Relaxed structures: P63/mmc Zr(0001) on Pnma LaYO3(100)

11 cells of Zr(0001) on 2 of LaYO3(100), with [5-4-10] along [010]; the film is strained by +2.7% and −2.8% in the plane and −0.2% along its normal. The learned potential PET-MAD placed the film on the substrate, for up to three pairs of terminations. DFT then relaxed up to 6 Å on each side of the interface, with the rest of the substrate held and the rest of the film rigid, and the same atoms of each slab alone.

The strained slab of P63/mmc Zr(0001) alone (Zr55), relaxed in r2SCAN+rVV10:
55
Lattice="0 8.4871 0 -11.7352 0 0 0 0 24" pbc="T T F"
Zr -5.469 0.035 6.972
Zr -2.259 0.801 6.974
Zr -10.8 1.579 6.972
Zr -7.598 2.344 6.973
Zr -4.396 3.121 6.973
Zr -1.2 3.888 6.972
Zr -9.727 4.663 6.975
Zr -6.535 5.432 6.972
Zr -3.324 6.205 6.975
Zr -0.136 6.977 6.97
Zr -8.659 7.747 6.974
Zr -7.338 0.466 9.383
Zr -4.137 1.236 9.377
Zr -0.937 2.009 9.381
Zr -9.472 2.78 9.38
Zr -6.272 3.551 9.379
Zr -3.07 4.323 9.381
Zr -11.606 5.095 9.377
Zr -8.404 5.866 9.382
Zr -5.204 6.638 9.376
Zr -2.003 7.41 9.384
Zr -10.539 8.18 9.376
Zr -5.457 0.088 12.001
Zr -2.256 0.86 12.001
Zr -10.791 1.632 12.001
Zr -7.59 2.403 12.001
Zr -4.39 3.175 12.001
Zr -1.189 3.946 12.001
Zr -9.724 4.718 12.001
Zr -6.523 5.489 12.001
Zr -3.323 6.261 12.001
Zr -0.122 7.032 12.001
Zr -8.657 7.804 12.001
Zr -7.308 0.521 14.606
Zr -4.107 1.292 14.606
Zr -0.907 2.064 14.606
Zr -9.441 2.835 14.606
Zr -6.241 3.607 14.606
Zr -3.04 4.378 14.606
Zr -11.575 5.15 14.606
Zr -8.374 5.922 14.606
Zr -5.174 6.693 14.606
Zr -1.974 7.465 14.606
Zr -10.508 8.236 14.606
Zr -5.485 0.079 17.03
Zr -2.284 0.85 17.03
Zr -10.819 1.622 17.03
Zr -7.618 2.393 17.03
Zr -4.418 3.165 17.03
Zr -1.217 3.936 17.03
Zr -9.752 4.708 17.03
Zr -6.552 5.479 17.03
Zr -3.351 6.251 17.03
Zr -0.151 7.023 17.03
Zr -8.685 7.794 17.03
